Relaxed point defects in Ge4Se9 (Pca21)

Each is one defect in a periodic cell, named by the atoms that it adds and removes. Nearby atoms may have rearranged, and its site needn't be the most stable one. Unless it was free, the lattice is the bulk crystal's, which may come from another functional.

One interstitial H atom (Ge32HSe72, charge +1), loosely relaxed in r2SCAN+rVV10:
105
Lattice="0 7.0306 -12.0865 0 -7.0306 -12.0865 -17.8403 0 0" pbc="T T T"
Se -3.776 -0.405 -20.462
Se -12.702 0.363 -20.451
Se -0.143 -2.313 -20.15
Se -15.883 -1.219 -20.175
Se -6.95 1.198 -20.176
Se -9.055 2.286 -20.167
Ge -3.006 1.332 -19.058
Ge -11.91 -1.359 -19.036
Ge -4.019 -2.174 -18.897
Ge -12.937 2.15 -18.906
Se -15.223 2.375 -18.361
Se -6.29 -2.382 -18.308
Se -9.675 -1.164 -18.318
Se -0.768 1.151 -18.336
Ge -6.325 2.278 -18.15
Ge -15.244 -2.28 -18.142
Ge -0.736 -1.22 -18.112
Ge -9.649 1.214 -18.114
Se -13.269 -1.484 -17.123
Se -4.339 1.487 -17.137
Se -2.636 -2.087 -16.985
Se -11.556 2.078 -16.995
Se -16.882 -1.684 -16.521
Se -7.974 1.743 -16.525
Se -5.172 -0.394 -14.461
Se -5.695 -3.817 -14.438
Se -14.09 0.359 -14.42
Se -5.725 3.242 -14.403
Se -14.716 3.75 -14.397
Se -14.803 -3.318 -14.328
Se -1.818 -5.576 -14.23
Se -10.875 -1.151 -14.152
Se -17.336 -4.524 -14.113
Se -8.788 -2.269 -14.137
Se -1.962 1.231 -14.12
Se -17.692 2.31 -14.107
Se -8.785 4.768 -14.109
Ge -5.893 -5.715 -13.044
Ge -14.894 -1.323 -12.969
Ge -5.915 1.333 -13.022
Ge -14.835 5.682 -13.038
Ge -13.742 -4.918 -12.856
Ge -4.943 -2.166 -12.912
Ge -13.831 2.149 -12.862
Ge -4.929 4.856 -12.855
Se -11.46 -4.602 -12.452
Se -2.619 -2.35 -12.434
Se -8.14 1.152 -12.264
Se -11.544 2.388 -12.35
Se -17.082 5.993 -12.311
Se -8.091 -5.861 -12.21
Se -17.112 -1.127 -12.22
Se -2.666 4.67 -12.207
Ge -11.501 -2.221 -12.122
Ge -8.182 -1.219 -12.076
Ge -2.595 2.278 -12.083
Ge -11.526 4.771 -12.109
Ge -16.981 -5.706 -12.029
Ge -2.545 -4.674 -12.029
Ge -17.115 1.256 -12.041
Ge -8.192 5.818 -12.049
Se -4.486 -5.628 -11.138
Se -13.504 -1.504 -11.088
Se -4.577 1.454 -11.099
Se -13.532 5.53 -11.098
Se -6.276 -2.128 -10.973
Se -15.063 -4.965 -10.892
Se -15.19 2.08 -10.931
Se -6.294 4.931 -10.935
Se -0.852 -5.192 -10.472
Se -9.861 -1.715 -10.481
Se -9.893 5.334 -10.474
Se -0.948 1.762 -10.449
Se -3.194 -3.793 -8.362
Se -12.089 -3.272 -8.356
Se -3.745 -0.41 -8.415
Se -12.713 0.375 -8.383
Se -3.2 3.247 -8.353
Se -12.105 3.766 -8.343
Se -0.127 -2.283 -8.084
Se -15.864 -1.195 -8.095
Se -6.969 1.216 -8.099
Se -9.071 2.305 -8.076
Ge -11.913 -1.352 -6.978
Ge -3.003 1.323 -6.991
Ge -4.01 -2.161 -6.835
Ge -12.947 2.147 -6.819
Se -6.29 -2.37 -6.281
Se -9.677 -1.161 -6.26
Se -15.229 2.368 -6.252
Se -0.771 1.157 -6.241
Ge -15.237 -2.273 -6.066
Ge -6.335 2.263 -6.062
Ge -0.728 -1.219 -6.035
Ge -9.658 1.212 -6.033
Se -13.248 -1.503 -5.052
Se -4.361 1.405 -5.082
Se -2.62 -2.116 -4.924
Se -11.563 2.073 -4.909
Se -16.886 -1.717 -4.443
Se -7.983 1.724 -4.439
Se -5.176 -0.433 -2.368
Se -13.996 0.364 -2.354
Se -10.889 -1.177 -2.046
H -1.441 0.124 -1.607

One interstitial H atom (Ge32HSe72, charge -1), loosely relaxed in r2SCAN+rVV10:
105
Lattice="0 7.0306 -12.0865 0 -7.0306 -12.0865 -17.8403 0 0" pbc="T T T"
Se -3.827 -0.387 -20.475
Se -12.747 0.336 -20.396
Se -15.819 -1.252 -20.117
Se -6.933 1.209 -20.144
Se -9.045 2.285 -20.123
Ge -2.98 1.324 -19.073
Ge -11.92 -1.387 -19.001
Ge -4.02 -2.172 -18.923
Ge -12.923 2.146 -18.868
Se -6.295 -2.421 -18.357
Se -0.729 1.113 -18.391
Se -9.668 -1.174 -18.318
Se -15.178 2.408 -18.221
Ge -15.22 -2.363 -18.092
Ge -0.697 -1.266 -18.126
Ge -9.632 1.197 -18.078
Ge -6.289 2.256 -18.104
Se -13.215 -1.636 -17.058
Se -4.281 1.47 -17.126
Se -2.632 -2.092 -17.019
Se -11.531 2.077 -16.963
Se -16.909 -1.833 -16.501
Se -7.939 1.684 -16.49
Se -5.69 -3.757 -14.469
Se -14.732 -3.322 -14.42
Se -5.076 -0.394 -14.401
Se -14.011 0.388 -14.426
Se -5.674 3.231 -14.424
Se -14.686 3.788 -14.378
Se -8.75 -2.12 -14.232
Se -10.84 -0.997 -14.183
Se -8.832 4.72 -14.179
Se -1.829 -5.788 -14.109
Se -1.905 1.248 -14.14
Se -17.641 2.352 -14.114
Se -17.591 -4.669 -13.775
Ge -5.954 -5.698 -13.143
Ge -14.84 -1.407 -13.098
Ge -14.801 5.773 -13.061
Ge -5.875 1.344 -13.009
Se -11.372 -4.589 -12.872
Ge -4.887 -2.195 -12.86
Ge -13.805 2.173 -12.873
Ge -4.881 4.884 -12.913
Ge -13.823 -4.902 -12.654
Se -8.205 -5.867 -12.491
Ge -11.472 -2.322 -12.279
Se -17.069 -1.118 -12.326
Se -8.1 1.191 -12.252
Se -11.525 2.444 -12.315
Se -2.606 4.693 -12.31
Se -2.625 -2.46 -12.236
Ge -8.207 5.831 -12.169
Se -16.992 5.915 -12.171
Ge -2.676 -4.855 -12.102
Ge -8.189 -1.191 -12.109
Ge -17.057 1.238 -12.073
Ge -2.548 2.309 -12.113
Ge -11.532 4.829 -12.112
Ge -17.136 -5.812 -11.689
Se -4.72 -5.575 -11.163
Se -13.483 -1.655 -11.185
Se -4.53 1.51 -11.097
Se -13.509 5.585 -11.092
Se -6.311 -2.114 -10.987
Se -6.31 4.964 -11.033
Se -15.149 2.065 -10.936
Se -9.895 -1.711 -10.572
Se -0.901 1.78 -10.488
Se -9.85 5.384 -10.527
Se -1.285 -5.702 -10.408
Se -15.648 -4.906 -10.074
H -16.723 -4.962 -9.021
Se -12.68 0.361 -8.49
Se -3.165 -3.777 -8.355
Se -12.107 -3.329 -8.384
Se -3.799 -0.42 -8.423
Se -3.172 3.271 -8.392
Se -12.063 3.767 -8.361
Se -6.917 1.206 -8.16
Se -0.104 -2.355 -8.088
Se -15.839 -1.267 -8.136
Se -9.016 2.309 -8.12
Se -0.095 4.704 -8.092
Ge -11.902 -1.369 -7.071
Ge -2.982 1.328 -7.051
Ge -12.899 2.101 -6.883
Ge -4.003 -2.17 -6.821
Se -9.64 -1.192 -6.417
Se -0.728 1.145 -6.386
Se -15.178 2.292 -6.292
Se -6.264 -2.389 -6.18
Ge -15.195 -2.232 -6.057
Ge -0.694 -1.219 -6.072
Ge -9.615 1.172 -6.103
Ge -6.29 2.223 -6.1
Se -13.201 -1.407 -5.113
Se -4.285 1.459 -5.103
Se -11.512 2.01 -4.966
Se -2.59 -2.064 -4.928
Se -16.848 -1.625 -4.463
Se -7.937 1.637 -4.494
Se -5.107 -0.406 -2.425
Se -13.956 0.392 -2.378
Se -10.928 -1.178 -2.095

One interstitial H atom (Ge32HSe72, atomic moments summing to 0.7 μB), loosely relaxed in r2SCAN+rVV10:
105
Lattice="0 7.0306 -12.0865 0 -7.0306 -12.0865 -17.8403 0 0" pbc="T T T"
H -14.625 0.523 -22.746
Se -3.801 -0.38 -20.458
Se -12.691 0.375 -20.419
Se -0.153 -2.3 -20.148
Se -15.885 -1.214 -20.118
Se -6.959 1.214 -20.144
Se -9.068 2.294 -20.138
Ge -11.924 -1.361 -19.004
Ge -3.006 1.336 -19.038
Ge -4.032 -2.159 -18.903
Ge -12.94 2.168 -18.88
Se -6.312 -2.393 -18.35
Se -9.687 -1.147 -18.286
Se -0.768 1.141 -18.319
Se -15.212 2.396 -18.295
Ge -15.256 -2.316 -18.103
Ge -0.745 -1.234 -18.09
Ge -9.657 1.23 -18.081
Ge -6.327 2.284 -18.113
Se -13.26 -1.548 -17.087
Se -4.339 1.486 -17.113
Se -2.665 -2.083 -16.982
Se -11.56 2.109 -16.968
Se -16.921 -1.781 -16.492
Se -7.98 1.748 -16.491
Se -14.75 -3.301 -14.455
Se -5.719 -3.749 -14.409
Se -5.158 -0.355 -14.414
Se -13.983 0.376 -14.421
Se -5.734 3.29 -14.382
Se -14.663 3.745 -14.4
Se -8.769 -2.131 -14.153
Se -10.862 -1.013 -14.156
Se -1.945 -5.803 -14.078
Se -1.971 1.249 -14.131
Se -17.693 2.317 -14.117
Se -8.843 4.786 -14.084
Se -17.646 -4.764 -14.009
Ge -14.841 -1.384 -13.09
Ge -14.858 5.684 -13.052
Ge -5.917 -5.658 -13.023
Ge -5.92 1.38 -12.999
Ge -4.924 -2.132 -12.857
Ge -13.815 2.151 -12.85
Ge -13.695 -4.8 -12.841
Ge -4.92 4.9 -12.839
Se -11.279 -4.56 -12.707
Se -17.082 -1.159 -12.368
Se -8.151 -5.821 -12.293
Se -2.645 -2.343 -12.271
Se -11.543 2.437 -12.265
Se -17.117 5.788 -12.314
Ge -11.467 -2.251 -12.203
Se -8.143 1.231 -12.236
Se -2.643 4.68 -12.247
Ge -2.63 -4.723 -12.068
Ge -8.202 -1.142 -12.055
Ge -17.105 1.206 -12.082
Ge -2.592 2.292 -12.084
Ge -11.545 4.819 -12.054
Ge -8.219 5.872 -12.052
Ge -17.215 -5.933 -11.962
Se -13.538 -1.708 -11.153
Se -4.619 -5.512 -11.076
Se -4.578 1.498 -11.08
Se -13.619 5.434 -11.053
Se -6.314 -2.062 -10.951
Se -15.197 2.028 -10.942
Se -6.324 4.975 -10.938
Se -15.368 -5.208 -10.574
Se -9.92 -1.617 -10.504
Se -0.934 1.72 -10.481
Se -1.027 -5.286 -10.407
Se -9.907 5.424 -10.445
Se -12.717 0.381 -8.452
Se -12.107 -3.287 -8.368
Se -3.782 -0.394 -8.391
Se -3.176 3.269 -8.354
Se -3.2 -3.774 -8.325
Se -12.085 3.781 -8.34
Se -0.147 -2.322 -8.063
Se -15.88 -1.237 -8.122
Se -6.946 1.21 -8.115
Se -9.045 2.313 -8.099
Ge -11.921 -1.337 -7.034
Ge -3.001 1.343 -6.987
Ge -12.942 2.129 -6.855
Ge -4.016 -2.144 -6.8
Se -9.672 -1.163 -6.347
Se -0.76 1.158 -6.281
Se -15.22 2.336 -6.273
Se -6.291 -2.363 -6.218
Ge -15.232 -2.247 -6.064
Ge -9.646 1.207 -6.067
Ge -6.325 2.254 -6.067
Ge -0.727 -1.211 -6.028
Se -13.244 -1.421 -5.094
Se -4.337 1.461 -5.061
Se -2.622 -2.074 -4.894
Se -11.556 2.044 -4.941
Se -7.98 1.697 -4.455
Se -16.869 -1.667 -4.442
Se -5.134 -0.368 -2.33
Se -14.034 0.371 -2.329
Se -10.952 -1.151 -2.016

One Ge vacancy (Ge31Se72), relaxed in r2SCAN+D4:
103
Lattice="0 -14.0981 0 0 7.049 12.2461 -17.894 14.0981 0" pbc="T T T"
Se -17.813 13.844 0.167
Se -13.744 -1.407 0.346
Se -15.516 2.702 0.535
Se -13.392 5.954 0.6
Se -4.683 -5.49 0.841
Se -4.654 1.443 0.767
Se -6.388 -2.031 0.915
Se -6.262 5.011 0.91
Se -15.315 9.117 1.143
Se -0.907 -12.576 1.333
Se -9.86 5.317 1.293
Se -9.981 -1.478 1.398
Se -1.054 -5.37 1.497
Se -12.847 0.546 3.343
Se -3.913 -0.374 3.543
Se -3.248 3.27 3.525
Se -12.264 10.966 3.516
Se -3.882 -7.383 3.566
Se -3.22 -3.771 3.64
Se -12.223 4.024 3.556
Se -12.903 7.529 3.676
Se -7.031 1.311 3.77
Se -9.097 2.462 3.781
Se -16.028 12.976 3.78
Se -0.155 -9.268 3.897
Se -7.075 -5.759 3.879
Se -0.206 -2.259 3.863
Se -15.975 5.966 3.932
Se -9.16 9.451 3.9
Ge -12.063 -1.156 4.799
Ge -3.104 1.368 4.922
Ge -13.048 2.296 4.944
Ge -3.082 -5.692 5.016
Ge -4.085 -2.133 5.127
Ge -4.075 4.89 5.061
Ge -12.069 5.828 5.091
Ge -13.056 9.401 5.122
Se -9.803 -1.009 5.446
Se -0.866 1.213 5.611
Se -15.295 2.489 5.633
Se -6.345 4.686 5.645
Se -6.347 -2.345 5.74
Se -0.859 -5.897 5.769
Ge -9.737 1.342 5.783
Ge -6.409 2.311 5.839
Se -9.836 6.047 5.798
Se -15.299 9.651 5.769
Ge -15.344 12.029 5.847
Ge -6.415 -4.721 5.914
Ge -0.793 -1.144 5.891
Ge -15.346 4.854 5.943
Ge -0.8 -8.268 5.962
Ge -9.774 8.42 5.963
Se -13.367 12.954 6.747
Se -4.441 1.495 6.85
Se -4.445 -5.545 6.918
Se -11.668 2.169 6.858
Se -2.687 -2.011 7.023
Se -2.728 4.938 6.997
Se -13.397 5.63 7.023
Se -11.677 9.338 7.031
Se -8.083 1.769 7.426
Se -8.067 8.871 7.539
Se -16.98 12.571 7.477
Se -17.02 5.313 7.562
Se -14.429 11.382 9.492
Se -0.199 -4.47 9.715
Se -5.734 -3.739 9.732
Se -5.748 3.268 9.723
Se -5.146 6.665 9.688
Se -14.312 15.075 9.666
Se -4.925 -0.343 9.758
Se -14.728 7.849 9.755
Se -10.759 12.953 9.848
Se -2.128 -5.789 9.884
Se -10.944 5.687 9.933
Se -8.695 11.807 9.918
Se -1.953 1.397 10.048
Se -8.811 4.707 10.042
Se -17.817 16.679 10.232
Se -14.577 4.592 10.657
Ge -13.922 9.659 11.047
Ge -14.82 13.158 10.969
Ge -5.904 1.352 11.101
Ge -16.607 8.403 11.139
Ge -5.955 8.413 11.069
Ge -4.843 -2.168 11.283
Ge -4.977 4.9 11.273
Ge -13.961 16.541 11.484
Se -8.168 1.132 11.681
Se -8.216 8.252 11.695
Se -11.673 9.592 11.695
Se -17.061 13.109 11.727
Se -2.599 -2.489 11.937
Se -2.725 4.703 11.935
Ge -11.501 11.97 11.873
Ge -2.637 -4.879 12.015
Ge -8.271 5.899 12.036
Ge -8.156 12.874 11.986
Ge -2.667 2.323 12.127
Se -11.689 2.462 12.138
Ge -11.578 4.839 12.061
Ge -17.208 15.432 12.176

As in place of one Se atom (AsGe32Se71, charge +2, atomic moments summing to 0.6 μB), loosely relaxed in r2SCAN+rVV10:
104
Lattice="0 7.0305 -12.0877 0 -7.0305 -12.0877 -17.8398 0 0" pbc="T T T"
Se -3.797 -0.273 -20.495
Se -12.713 0.496 -20.331
Se -0.129 -2.256 -20.168
Se -6.964 1.228 -20.234
Se -15.872 -1.156 -20.105
Se -9.068 2.309 -20.135
Ge -2.942 1.417 -19.072
Ge -4.028 -2.093 -18.988
Ge -11.964 -1.268 -18.948
Ge -12.916 2.25 -18.746
Se -6.322 -2.319 -18.504
Se -0.705 1.185 -18.38
Se -9.724 -1.132 -18.229
Ge -6.288 2.293 -18.212
Ge -15.272 -2.246 -18.078
Ge -0.748 -1.193 -18.119
Ge -9.633 1.235 -18.08
Se -15.139 2.502 -18.007
Se -4.309 1.551 -17.16
Se -2.695 -2.019 -17.043
Se -13.323 -1.396 -17.039
Se -11.462 2.172 -16.889
Se -7.856 1.598 -16.561
Se -16.975 -1.78 -16.484
Se -5.794 -3.698 -14.514
As -13.665 3.991 -14.513
Se -5.133 -0.323 -14.43
Se -6.052 3.348 -14.366
Se -17.61 -5.192 -14.293
Se -14.627 -3.155 -14.336
Se -14.138 0.504 -14.343
Se -17.834 2.035 -14.284
Se -2.102 0.969 -14.209
Se -11.497 5.029 -14.187
Se -8.775 -2.412 -14.13
Se -10.894 -1.362 -14.086
Se -8.276 4.188 -14.121
Ge -5.977 -5.68 -13.239
Ge -6.07 1.272 -12.954
Ge -14.666 5.669 -13.001
Ge -4.882 -2.174 -12.92
Ge -14.813 -1.268 -12.921
Ge -4.833 5.018 -12.94
Ge -13.922 -4.811 -12.772
Ge -13.678 2.211 -12.776
Se -2.563 4.53 -12.777
Se -8.238 -6.072 -12.673
Se -2.577 -2.466 -12.461
Se -8.295 1.034 -12.291
Ge -2.633 -4.846 -12.232
Ge -2.672 2.178 -12.231
Se -16.923 5.612 -12.213
Ge -8.071 5.663 -12.178
Ge -17.125 -6.076 -12.073
Se -11.662 -4.764 -12.112
Ge -8.183 -1.358 -12.065
Ge -17.163 1.239 -12.145
Ge -11.505 -2.379 -12.028
Se -16.987 -1.127 -12.021
Ge -11.533 4.557 -11.861
Se -11.63 2.19 -11.594
Se -4.659 -5.604 -11.288
Se -4.678 1.625 -11.106
Se -15.399 2.47 -11.149
Se -6.21 -2.113 -10.978
Se -13.452 -1.477 -11.022
Se -6.128 5.068 -10.979
Se -13.413 5.724 -10.995
Se -15.4 -4.923 -10.927
Se -1.091 -5.621 -10.62
Se -1.032 1.753 -10.585
Se -9.729 5.316 -10.533
Se -9.803 -1.912 -10.436
Se -3.143 -3.727 -8.404
Se -3.8 -0.327 -8.448
Se -12.613 0.513 -8.417
Se -3.13 3.337 -8.421
Se -12.16 3.923 -8.32
Se -12.187 -3.173 -8.245
Se -6.961 1.232 -8.172
Se -15.87 -1.222 -8.08
Se -9.051 2.338 -8.128
Se -0.126 -2.313 -8.044
Ge -2.976 1.4 -7.057
Ge -11.925 -1.211 -6.959
Ge -4.017 -2.11 -6.89
Ge -12.921 2.239 -6.822
Se -6.304 -2.355 -6.337
Se -0.741 1.189 -6.324
Se -9.689 -1.088 -6.232
Ge -6.314 2.337 -6.162
Se -15.188 2.407 -6.19
Ge -9.636 1.285 -6.063
Ge -15.24 -2.143 -5.987
Ge -0.731 -1.18 -6.03
Se -13.34 -1.063 -5.078
Se -4.32 1.58 -5.141
Se -2.662 -2.031 -4.953
Se -11.505 2.203 -4.929
Se -7.92 1.777 -4.508
Se -16.913 -1.619 -4.383
Se -5.075 -0.365 -2.532
Se -14.44 0.58 -2.299
Se -2.011 1.187 -2.266

One Se vacancy (Ge32Se71), loosely relaxed in r2SCAN+rVV10:
103
Lattice="0 7.0305 -12.0877 0 -7.0305 -12.0877 -17.8398 0 0" pbc="T T T"
Se -3.787 -0.391 -20.489
Se -12.707 0.406 -20.465
Se -0.149 -2.325 -20.175
Se -15.883 -1.241 -20.2
Se -6.952 1.2 -20.223
Se -9.059 2.283 -20.186
Ge -11.931 -1.336 -19.069
Ge -2.989 1.337 -19.084
Ge -4.019 -2.166 -18.926
Ge -12.94 2.167 -18.887
Se -0.755 1.142 -18.36
Se -6.295 -2.384 -18.346
Se -9.691 -1.166 -18.349
Se -15.213 2.382 -18.294
Ge -15.255 -2.28 -18.156
Ge -6.314 2.263 -18.188
Ge -0.737 -1.229 -18.132
Ge -9.646 1.209 -18.135
Se -13.283 -1.449 -17.153
Se -4.331 1.49 -17.163
Se -2.642 -2.092 -17.011
Se -11.535 2.079 -16.993
Se -7.958 1.724 -16.557
Se -16.9 -1.717 -16.54
Se -5.258 -0.427 -14.482
Se -14.092 0.449 -14.456
Se -17.635 -4.664 -14.43
Se -5.652 -3.847 -14.414
Se -14.555 -3.178 -14.418
Se -5.804 3.219 -14.369
Se -14.715 3.787 -14.425
Se -1.86 -5.768 -14.188
Se -1.994 1.196 -14.176
Se -8.825 -2.508 -14.076
Se -10.986 -1.57 -14.076
Se -17.757 2.33 -14.141
Se -8.726 4.761 -14.099
Ge -14.819 5.749 -13.125
Ge -5.758 -5.725 -12.978
Ge -14.852 -1.282 -13.04
Ge -6.005 1.275 -13.026
Ge -4.92 -2.171 -12.909
Ge -13.849 2.205 -12.878
Ge -4.893 4.82 -12.853
Ge -14.318 -4.916 -12.827
Ge -16.771 -5.545 -12.367
Se -2.62 -2.248 -12.385
Se -17.105 -1.129 -12.365
Se -8.242 1.027 -12.294
Se -11.569 2.45 -12.318
Se -2.618 4.583 -12.302
Se -7.982 -5.874 -12.18
Ge -2.376 -4.613 -12.179
Se -16.967 6.146 -12.226
Ge -8.246 -1.359 -12.07
Ge -17.142 1.239 -12.104
Ge -2.64 2.204 -12.121
Ge -11.488 4.839 -12.128
Ge -11.699 -2.49 -11.994
Ge -8.123 5.817 -12.035
Se -12.156 -4.834 -11.798
Se -13.497 5.64 -11.178
Se -4.296 -5.555 -11.129
Se -13.572 -1.364 -11.08
Se -4.625 1.388 -11.126
Se -6.291 -2.173 -10.98
Se -15.251 2.131 -10.975
Se -6.236 4.913 -10.917
Se -0.501 -4.834 -10.693
Se -9.92 -1.969 -10.49
Se -0.991 1.653 -10.499
Se -9.848 5.343 -10.481
Se -3.127 -3.778 -8.381
Se -3.76 -0.397 -8.416
Se -12.668 0.39 -8.365
Se -3.2 3.248 -8.379
Se -12.133 3.793 -8.373
Se -12.155 -3.226 -8.331
Se -0.125 -2.272 -8.066
Se -15.86 -1.189 -8.053
Se -6.956 1.204 -8.097
Se -9.06 2.29 -8.078
Ge -3.001 1.335 -6.997
Ge -3.994 -2.17 -6.856
Ge -11.919 -1.338 -6.935
Ge -12.929 2.173 -6.826
Se -6.284 -2.387 -6.333
Se -0.766 1.167 -6.266
Se -9.682 -1.152 -6.219
Se -15.205 2.368 -6.242
Ge -6.319 2.264 -6.063
Ge -15.243 -2.262 -6.021
Ge -0.733 -1.205 -6.021
Ge -9.643 1.223 -6.022
Se -4.336 1.448 -5.073
Se -13.251 -1.477 -5.01
Se -2.642 -2.084 -4.922
Se -11.543 2.114 -4.916
Se -16.909 -1.712 -4.415
Se -7.96 1.719 -4.432
Se -14.064 0.453 -2.437
Se -5.097 -0.44 -2.333
Se -10.809 -1.137 -2.056

One Se vacancy (Ge32Se71, charge +2), relaxed in r2SCAN+rVV10:
103
Lattice="0 7.0305 -12.0877 0 -7.0305 -12.0877 -17.8398 0 0" pbc="T T T"
Se -12.655 0.386 -20.569
Se -3.759 -0.41 -20.514
Se -0.121 -2.31 -20.176
Se -15.873 -1.183 -20.238
Se -6.939 1.205 -20.221
Ge -11.867 -1.328 -19.132
Ge -3.005 1.327 -19.097
Ge -12.93 2.154 -19.001
Ge -3.985 -2.168 -18.932
Se -6.266 -2.395 -18.378
Se -9.644 -1.128 -18.395
Se -0.751 1.173 -18.412
Se -15.206 2.331 -18.4
Ge -15.204 -2.214 -18.201
Ge -0.723 -1.188 -18.15
Ge -9.626 1.248 -18.175
Ge -6.311 2.269 -18.184
Se -13.22 -1.405 -17.211
Se -4.344 1.439 -17.176
Se -11.543 2.12 -17.09
Se -2.604 -2.058 -17.011
Se -16.84 -1.643 -16.569
Se -7.967 1.737 -16.563
Se -14.763 -3.328 -14.571
Se -14.245 0.574 -14.593
Se -5.176 -0.352 -14.457
Se -5.736 3.32 -14.452
Se -5.871 -3.741 -14.354
Se -10.794 -1.125 -14.344
Se -17.818 2.129 -14.317
Se -17.834 -4.807 -14.228
Se -2.108 1.122 -14.196
Se -8.714 -2.266 -14.136
Se -8.76 4.677 -14.123
Se -10.884 5.738 -14.072
Ge -15.029 -1.307 -13.371
Ge -13.709 -4.766 -13.052
Ge -5.903 1.413 -13.058
Ge -5.994 -5.663 -12.961
Ge -4.974 -2.108 -12.872
Ge -4.883 4.901 -12.895
Se -2.681 -2.347 -12.381
Se -17.155 -1.237 -12.418
Ge -13.578 1.335 -12.445
Se -11.4 2.185 -12.392
Se -2.593 4.638 -12.392
Se -8.225 -5.945 -12.251
Ge -11.449 -2.001 -12.269
Se -8.14 1.258 -12.334
Se -17.059 5.832 -12.277
Ge -17.361 -5.854 -12.173
Se -11.573 -4.389 -12.198
Ge -17.186 1.165 -12.249
Ge -2.621 2.264 -12.158
Ge -14.797 6.441 -12.206
Ge -2.704 -4.702 -12.071
Ge -8.176 -1.097 -12.095
Ge -11.487 4.603 -12.073
Ge -8.165 5.741 -12.058
Se -13.53 -1.048 -11.427
Se -15.335 2.261 -11.199
Se -15.134 -5.367 -11.122
Se -4.589 1.509 -11.112
Se -4.676 -5.452 -11.026
Se -6.226 4.946 -10.957
Se -6.327 -1.998 -10.934
Se -13.496 5.072 -10.853
Se -0.917 1.724 -10.584
Se -0.969 -5.143 -10.475
Se -9.945 -1.466 -10.543
Se -9.811 5.102 -10.469
Se -3.19 -3.769 -8.359
Se -12.161 -3.198 -8.415
Se -3.746 -0.367 -8.342
Se -12.756 0.345 -8.297
Se -3.091 3.234 -8.334
Se -11.977 3.697 -8.311
Se -9.027 -4.715 -8.133
Se -6.917 1.147 -8.055
Se -9.025 2.233 -8.062
Se -0.164 -2.294 -8.014
Se -15.9 -1.204 -8.036
Ge -11.928 -1.387 -6.908
Ge -2.95 1.339 -6.916
Ge -4.007 -2.157 -6.804
Ge -12.93 2.152 -6.772
Se -6.293 -2.379 -6.282
Se -15.214 2.432 -6.273
Se -9.686 -1.201 -6.21
Se -0.733 1.117 -6.135
Ge -15.261 -2.321 -6.035
Ge -9.631 1.178 -6.004
Ge -6.296 2.257 -6.043
Ge -0.732 -1.26 -5.936
Se -13.29 -1.536 -4.996
Se -4.303 1.519 -5.01
Se -2.659 -2.129 -4.864
Se -11.545 2.039 -4.867
Se -16.872 -1.807 -4.371
Se -7.952 1.702 -4.421
Se -5.12 -0.304 -2.307
Se -13.847 0.216 -2.143
Se -2.105 1.134 -1.984

One Se vacancy (Ge32Se71, charge -2), loosely relaxed in r2SCAN+rVV10:
103
Lattice="0 7.0305 -12.0877 0 -7.0305 -12.0877 -17.8398 0 0" pbc="T T T"
Se -3.743 -0.411 -20.513
Se -12.775 0.374 -20.452
Se -6.968 1.219 -20.208
Se -9.075 2.311 -20.173
Se -0.136 -2.32 -20.133
Se -15.872 -1.229 -20.126
Ge -2.961 1.319 -19.106
Ge -11.953 -1.355 -19.047
Ge -3.999 -2.16 -18.924
Ge -12.941 2.155 -18.887
Se -6.284 -2.37 -18.365
Se -9.694 -1.149 -18.384
Se -0.746 1.12 -18.318
Se -15.205 2.414 -18.294
Ge -6.32 2.252 -18.165
Ge -15.24 -2.321 -18.102
Ge -0.712 -1.258 -18.072
Ge -9.658 1.221 -18.123
Se -4.322 1.448 -17.191
Se -13.233 -1.58 -17.09
Se -2.648 -2.109 -16.989
Se -11.556 2.063 -16.974
Se -16.889 -1.801 -16.479
Se -7.968 1.711 -16.537
Se -5.717 -3.784 -14.431
Se -5.154 -0.398 -14.448
Se -13.991 0.35 -14.408
Se -5.719 3.217 -14.45
Se -14.711 3.756 -14.373
Se -17.804 -4.778 -14.298
Se -14.629 -3.404 -14.327
Se -8.747 -2.177 -14.168
Se -1.935 1.218 -14.165
Se -10.86 -1.099 -14.127
Se -17.651 2.292 -14.14
Se -8.93 4.819 -14.15
Ge -14.806 -1.455 -13.077
Ge -5.904 -5.693 -13.033
Ge -5.907 1.336 -13.036
Ge -14.95 5.716 -13.008
Ge -4.885 -2.179 -12.891
Ge -13.82 2.151 -12.874
Ge -4.954 4.869 -12.923
Se -11.306 -4.655 -12.652
Se -8.163 -5.799 -12.355
Ge -13.868 -4.911 -12.385
Se -17.065 -1.193 -12.364
Se -2.655 4.689 -12.374
Se -2.626 -2.395 -12.323
Se -11.54 2.46 -12.32
Se -17.135 5.997 -12.272
Ge -16.805 -5.57 -12.179
Ge -11.454 -2.392 -12.186
Se -8.121 1.181 -12.245
Ge -2.531 -4.803 -12.133
Ge -8.181 -1.2 -12.068
Ge -17.075 1.17 -12.102
Ge -2.573 2.304 -12.149
Ge -11.627 4.844 -12.07
Ge -8.276 5.89 -12.132
Se -4.547 -5.595 -11.127
Se -13.485 -1.668 -11.132
Se -4.555 1.509 -11.128
Se -6.274 -2.098 -10.978
Se -6.382 4.942 -11.036
Se -13.645 5.464 -11.033
Se -15.18 2.007 -10.946
Se -0.841 -5.203 -10.574
Se -9.882 -1.659 -10.509
Se -0.929 1.733 -10.529
Se -9.934 5.429 -10.498
Se -3.124 -3.774 -8.373
Se -3.798 -0.398 -8.409
Se -12.7 0.37 -8.444
Se -3.185 3.247 -8.372
Se -12.081 3.76 -8.351
Se -12.08 -3.29 -8.346
Se -0.136 -2.328 -8.066
Se -15.874 -1.227 -8.106
Se -6.953 1.226 -8.117
Se -9.058 2.32 -8.099
Ge -11.923 -1.341 -7.004
Ge -3.008 1.327 -6.998
Ge -12.936 2.123 -6.852
Ge -3.999 -2.18 -6.845
Se -6.279 -2.397 -6.263
Se -9.668 -1.145 -6.326
Se -0.767 1.151 -6.296
Se -15.216 2.33 -6.286
Ge -9.653 1.226 -6.055
Ge -6.319 2.275 -6.075
Ge -15.234 -2.229 -6.041
Ge -0.723 -1.219 -6.03
Se -13.254 -1.395 -5.067
Se -4.333 1.485 -5.065
Se -2.639 -2.068 -4.915
Se -11.565 2.044 -4.925
Se -7.981 1.747 -4.458
Se -16.878 -1.655 -4.426
Se -5.266 -0.421 -2.404
Se -13.951 0.386 -2.181
Se -2.07 1.197 -2.116
Se -11.052 -1.085 -2.021
